Relaxed surfaces of RuNi2Re2WO11F (P-1)

Miller indices refer to the conventional cell with roughly a = 13.9 Å, b = 5.6 Å, c = 4.9 Å, alpha = 92.5°, beta = 90.7°, gamma = 88.7°. A slab's termination, or an adsorbate's site, needn't be the most stable one. Unless it was free, the lattice is the bulk crystal's, which may come from another functional.

A (110) slab with H added as an adsorbate (8 F, 1 H, 16 Ni, 88 O, 16 Re, 8 Ru and 8 W atoms, net moment 0.4 μB), relaxed in RPBE with the first 108 atoms held:
145
Lattice="4.9541 0 0 -0.0933 30.3129 0 0 0 26.4297" pbc="T T F"
O 4.551 11.227 6.088
O 4.505 26.383 6.088
O 0.255 13.921 6.355
O 0.208 29.077 6.355
Ni 1.192 10.176 6.727
Ni 1.145 25.332 6.727
O 2.736 8.959 6.804
O 2.689 24.116 6.804
Re 3.948 12.654 6.983
Re 3.901 27.811 6.983
O 2.05 11.938 7.19
O 2.004 27.094 7.19
O 4.466 6.771 7.497
O 4.419 21.928 7.497
O 2.778 14.222 7.714
O 2.731 29.378 7.714
Re 0.991 13.342 8.121
Re 0.944 28.499 8.121
O 1.953 1.753 8.213
W 3.603 8.194 8.183
O 1.906 16.909 8.213
W 3.557 23.35 8.183
O 0.203 9.363 8.285
O 0.157 24.52 8.285
Ni 1.054 5.871 8.369
Ni 1.007 21.027 8.369
Ru 3.442 0.744 8.738
F 2.801 4.544 8.68
O 4.457 12.071 8.726
Ru 3.396 15.901 8.738
F 2.755 19.7 8.68
O 4.41 27.228 8.726
O 2.052 7.417 8.999
O 0.245 14.855 8.974
O 2.006 22.573 8.999
O 0.198 30.011 8.974
O 2.62 9.824 9.498
O 2.573 24.98 9.498
O 4.349 2.363 9.594
O 4.303 17.519 9.594
Ru 1.153 1.3 9.932
O 0.219 5.031 9.868
F 1.84 12.699 9.889
Ru 1.106 16.456 9.932
O 0.172 20.188 9.868
F 1.794 27.856 9.889
O 4.446 7.884 10.123
O 4.399 23.041 10.123
W 1.067 9.029 10.193
W 1.021 24.186 10.193
Re 3.658 3.934 10.418
Ni 3.507 11.503 10.418
Re 3.611 19.091 10.418
Ni 3.461 26.659 10.418
O 2.807 0.143 10.542
O 2.761 15.299 10.542
O 1.88 3.02 10.793
O 1.833 18.176 10.793
O 0.277 10.494 10.923
O 0.231 25.65 10.923
O 2.64 5.358 11.251
O 2.594 20.515 11.251
O 4.272 13.131 11.53
O 4.225 28.287 11.53
O 0.231 0.716 11.704
Re 0.818 4.501 11.732
O 1.766 8.192 11.674
O 0.184 15.872 11.704
Re 0.771 19.657 11.733
O 1.72 23.349 11.674
Ni 3.498 7.127 11.806
Ni 3.451 22.283 11.806
Ni 0.934 12.083 12.124
Ni 0.887 27.24 12.124
O 4.248 3.338 12.225
Re 3.614 14.709 12.197
O 4.201 18.494 12.225
Re 3.567 29.865 12.197
O 2.665 11.018 12.256
O 2.619 26.174 12.256
O 0.16 6.079 12.4
O 0.113 21.235 12.4
O 1.791 13.852 12.678
O 1.745 29.008 12.678
O 4.154 8.716 13.007
O 4.108 23.873 13.007
O 2.599 1.034 13.136
O 2.552 16.19 13.137
O 1.671 3.911 13.388
O 1.624 19.067 13.388
Re 0.82 0.119 13.511
Ni 0.924 7.707 13.512
Re 0.774 15.276 13.511
Ni 0.878 22.863 13.512
W 3.364 10.181 13.737
W 3.318 25.337 13.737
O -0.014 11.325 13.806
O -0.061 26.482 13.806
Ru 3.325 2.754 13.998
F 2.591 6.511 14.041
Ru 3.279 17.91 13.998
F 2.544 21.667 14.041
O 4.213 14.179 14.062
O 4.166 29.335 14.062
O 0.129 1.691 14.336
O 0.082 16.847 14.336
O 1.812 9.386 14.432
O 1.765 24.542 14.432
O 2.387 11.784 14.93
O 2.332 26.95 14.931
O 4.189 4.353 14.954
O 4.143 19.494 14.954
Ru 1.037 3.307 15.191
O -0.022 7.136 15.205
Ru 0.944 18.512 15.169
O -0.065 22.293 15.205
F 1.584 29.822 15.25
F 1.654 14.732 15.304
O 4.236 9.841 15.648
Ni 3.439 13.282 15.561
O 4.182 25.003 15.644
Ni 3.331 28.496 15.561
O 2.527 2.299 15.717
W 0.782 26.173 15.746
Re 3.444 5.865 15.808
W 0.844 10.991 15.75
H 2.245 16.4 15.795
O 2.501 17.35 15.849
Re 3.396 21.026 15.813
O 1.657 4.984 16.215
O 1.616 20.132 16.215
O 0.005 12.424 16.45
O -0.08 27.595 16.432
O 2.387 7.267 16.743
O 2.335 22.425 16.744
Re 0.489 6.547 16.947
Re 0.436 21.714 16.951
O 1.713 10.229 17.127
O 1.65 25.408 17.126
Ni 3.256 9.02 17.213
Ni 3.192 24.192 17.202
O 4.18 5.282 17.573
O 4.131 20.447 17.58
O 4.844 7.974 17.848
O 4.784 23.141 17.845

A (110) slab with OH added as an adsorbate (8 F, 1 H, 16 Ni, 89 O, 16 Re, 8 Ru and 8 W atoms, net moment 0.7 μB), relaxed in RPBE with the first 108 atoms held:
146
Lattice="4.9541 0 0 -0.0933 30.3129 0 0 0 26.4297" pbc="T T F"
O 4.551 11.227 6.088
O 4.505 26.383 6.088
O 0.255 13.921 6.355
O 0.208 29.077 6.355
Ni 1.192 10.176 6.727
Ni 1.145 25.332 6.727
O 2.736 8.959 6.804
O 2.689 24.116 6.804
Re 3.948 12.654 6.983
Re 3.901 27.811 6.983
O 2.05 11.938 7.19
O 2.004 27.094 7.19
O 4.466 6.771 7.497
O 4.419 21.928 7.497
O 2.778 14.222 7.714
O 2.731 29.378 7.714
Re 0.991 13.342 8.121
Re 0.944 28.499 8.121
O 1.953 1.753 8.213
W 3.603 8.194 8.183
O 1.906 16.909 8.213
W 3.557 23.35 8.183
O 0.203 9.363 8.285
O 0.157 24.52 8.285
Ni 1.054 5.871 8.369
Ni 1.007 21.027 8.369
Ru 3.442 0.744 8.738
F 2.801 4.544 8.68
O 4.457 12.071 8.726
Ru 3.396 15.901 8.738
F 2.755 19.7 8.68
O 4.41 27.228 8.726
O 2.052 7.417 8.999
O 0.245 14.855 8.974
O 2.006 22.573 8.999
O 0.198 30.011 8.974
O 2.62 9.824 9.498
O 2.573 24.98 9.498
O 4.349 2.363 9.594
O 4.303 17.519 9.594
Ru 1.153 1.3 9.932
O 0.219 5.031 9.868
F 1.84 12.699 9.889
Ru 1.106 16.456 9.932
O 0.172 20.188 9.868
F 1.794 27.856 9.889
O 4.446 7.884 10.123
O 4.399 23.041 10.123
W 1.067 9.029 10.193
W 1.021 24.186 10.193
Re 3.658 3.934 10.418
Ni 3.507 11.503 10.418
Re 3.611 19.091 10.418
Ni 3.461 26.659 10.418
O 2.807 0.143 10.542
O 2.761 15.299 10.542
O 1.88 3.02 10.793
O 1.833 18.176 10.793
O 0.277 10.494 10.923
O 0.231 25.65 10.923
O 2.64 5.358 11.251
O 2.594 20.515 11.251
O 4.272 13.131 11.53
O 4.225 28.287 11.53
O 0.231 0.716 11.704
Re 0.818 4.501 11.732
O 1.766 8.192 11.674
O 0.184 15.872 11.704
Re 0.771 19.657 11.733
O 1.72 23.349 11.674
Ni 3.498 7.127 11.806
Ni 3.451 22.283 11.806
Ni 0.934 12.083 12.124
Ni 0.887 27.24 12.124
O 4.248 3.338 12.225
Re 3.614 14.709 12.197
O 4.201 18.494 12.225
Re 3.567 29.865 12.197
O 2.665 11.018 12.256
O 2.619 26.174 12.256
O 0.16 6.079 12.4
O 0.113 21.235 12.4
O 1.791 13.852 12.678
O 1.745 29.008 12.678
O 4.154 8.716 13.007
O 4.108 23.873 13.007
O 2.599 1.034 13.136
O 2.552 16.19 13.137
O 1.671 3.911 13.388
O 1.624 19.067 13.388
Re 0.82 0.119 13.511
Ni 0.924 7.707 13.512
Re 0.774 15.276 13.511
Ni 0.878 22.863 13.512
W 3.364 10.181 13.737
W 3.318 25.337 13.737
O -0.014 11.325 13.806
O -0.061 26.482 13.806
Ru 3.325 2.754 13.998
F 2.591 6.511 14.041
Ru 3.279 17.91 13.998
F 2.544 21.667 14.041
O 4.213 14.179 14.062
O 4.166 29.335 14.062
O 0.129 1.691 14.336
O 0.082 16.847 14.336
O 1.812 9.386 14.432
O 1.765 24.542 14.432
O 2.379 11.793 14.931
O 4.121 19.528 14.931
O 2.335 26.95 14.933
O 4.186 4.356 14.957
Ru 1.035 3.31 15.192
O 4.928 7.139 15.204
Ru 0.992 18.493 15.168
O -0.026 22.176 15.244
F 1.631 14.665 15.25
F 1.585 29.82 15.25
O 4.228 9.847 15.645
Ni 3.376 13.339 15.56
O 4.189 24.997 15.629
Ni 3.328 28.503 15.563
O 2.525 2.301 15.716
W 0.828 11.017 15.747
O 2.466 17.462 15.706
W 0.784 26.174 15.741
Re 3.44 5.868 15.809
Re 3.433 21.047 15.818
O 1.647 20.168 16.134
O 1.653 4.989 16.216
O -0.034 12.44 16.432
O -0.084 27.591 16.427
O 2.38 7.272 16.742
O 2.396 22.453 16.688
Re 0.483 6.557 16.947
O 1.696 10.252 17.126
Re 0.544 21.693 17.146
O 1.65 25.404 17.125
Ni 3.239 9.036 17.203
Ni 3.204 24.237 17.191
O 4.137 20.371 17.508
O 4.178 5.289 17.576
O 4.834 7.985 17.842
O 4.748 23.165 17.761
O 1.351 21.112 18.798
H 0.801 20.457 19.265

A (110) slab (8 F, 16 Ni, 88 O, 16 Re, 8 Ru and 8 W atoms), relaxed in RPBE with the first 108 atoms held:
144
Lattice="4.9541 0 0 -0.0933 30.3129 0 0 0 26.4297" pbc="T T F"
O 4.551 11.227 6.088
O 4.505 26.383 6.088
O 0.255 13.921 6.355
O 0.208 29.077 6.355
Ni 1.192 10.176 6.727
Ni 1.145 25.332 6.727
O 2.736 8.959 6.804
O 2.689 24.116 6.804
Re 3.948 12.654 6.983
Re 3.901 27.811 6.983
O 2.05 11.938 7.19
O 2.004 27.094 7.19
O 4.466 6.771 7.497
O 4.419 21.928 7.497
O 2.778 14.222 7.714
O 2.731 29.378 7.714
Re 0.991 13.342 8.121
Re 0.944 28.499 8.121
O 1.953 1.753 8.213
W 3.603 8.194 8.183
O 1.906 16.909 8.213
W 3.557 23.35 8.183
O 0.203 9.363 8.285
O 0.157 24.52 8.285
Ni 1.054 5.871 8.369
Ni 1.007 21.027 8.369
Ru 3.442 0.744 8.738
F 2.801 4.544 8.68
O 4.457 12.071 8.726
Ru 3.396 15.901 8.738
F 2.755 19.7 8.68
O 4.41 27.228 8.726
O 2.052 7.417 8.999
O 0.245 14.855 8.974
O 2.006 22.573 8.999
O 0.198 30.011 8.974
O 2.62 9.824 9.498
O 2.573 24.98 9.498
O 4.349 2.363 9.594
O 4.303 17.519 9.594
Ru 1.153 1.3 9.932
O 0.219 5.031 9.868
F 1.84 12.699 9.889
Ru 1.106 16.456 9.932
O 0.172 20.188 9.868
F 1.794 27.856 9.889
O 4.446 7.884 10.123
O 4.399 23.041 10.123
W 1.067 9.029 10.193
W 1.021 24.186 10.193
Re 3.658 3.934 10.418
Ni 3.507 11.503 10.418
Re 3.611 19.091 10.418
Ni 3.461 26.659 10.418
O 2.807 0.143 10.542
O 2.761 15.299 10.542
O 1.88 3.02 10.793
O 1.833 18.176 10.793
O 0.277 10.494 10.923
O 0.231 25.65 10.923
O 2.64 5.358 11.251
O 2.594 20.515 11.251
O 4.272 13.131 11.53
O 4.225 28.287 11.53
O 0.231 0.716 11.704
Re 0.818 4.501 11.732
O 1.766 8.192 11.674
O 0.184 15.872 11.704
Re 0.771 19.657 11.733
O 1.72 23.349 11.674
Ni 3.498 7.127 11.806
Ni 3.451 22.283 11.806
Ni 0.934 12.083 12.124
Ni 0.887 27.24 12.124
O 4.248 3.338 12.225
Re 3.614 14.709 12.197
O 4.201 18.494 12.225
Re 3.567 29.865 12.197
O 2.665 11.018 12.256
O 2.619 26.174 12.256
O 0.16 6.079 12.4
O 0.113 21.235 12.4
O 1.791 13.852 12.678
O 1.745 29.008 12.678
O 4.154 8.716 13.007
O 4.108 23.873 13.007
O 2.599 1.034 13.136
O 2.552 16.19 13.137
O 1.671 3.911 13.388
O 1.624 19.067 13.388
Re 0.82 0.119 13.511
Ni 0.924 7.707 13.512
Re 0.774 15.276 13.511
Ni 0.878 22.863 13.512
W 3.364 10.181 13.737
W 3.318 25.337 13.737
O -0.014 11.325 13.806
O -0.061 26.482 13.806
Ru 3.325 2.754 13.998
F 2.591 6.511 14.041
Ru 3.279 17.91 13.998
F 2.544 21.667 14.041
O 4.213 14.179 14.062
O 4.166 29.335 14.062
O 0.129 1.691 14.336
O 0.082 16.847 14.336
O 1.812 9.386 14.432
O 1.765 24.542 14.432
O 2.379 11.794 14.931
O 2.333 26.95 14.931
O 4.187 4.356 14.956
O 4.14 19.512 14.956
Ru 1.035 3.309 15.192
O 4.928 7.138 15.203
F 1.631 14.666 15.25
Ru 0.989 18.466 15.192
O 4.881 22.295 15.203
F 1.585 29.823 15.249
O 4.228 9.847 15.644
Ni 3.378 13.339 15.561
O 4.182 25.003 15.645
Ni 3.33 28.496 15.56
O 2.525 2.301 15.716
W 0.828 11.017 15.747
O 2.479 17.457 15.717
W 0.782 26.173 15.747
Re 3.44 5.868 15.809
Re 3.394 21.024 15.808
O 1.653 4.988 16.216
O 1.607 20.145 16.216
O -0.034 12.439 16.432
O -0.08 27.596 16.431
O 2.381 7.273 16.74
O 2.334 22.429 16.74
Re 0.484 6.556 16.946
Re 0.437 21.714 16.946
O 1.696 10.251 17.126
O 1.649 25.408 17.127
Ni 3.239 9.034 17.203
Ni 3.191 24.191 17.204
O 4.176 5.29 17.575
O 4.131 20.447 17.575
O 4.834 7.983 17.842
O 4.786 23.141 17.84
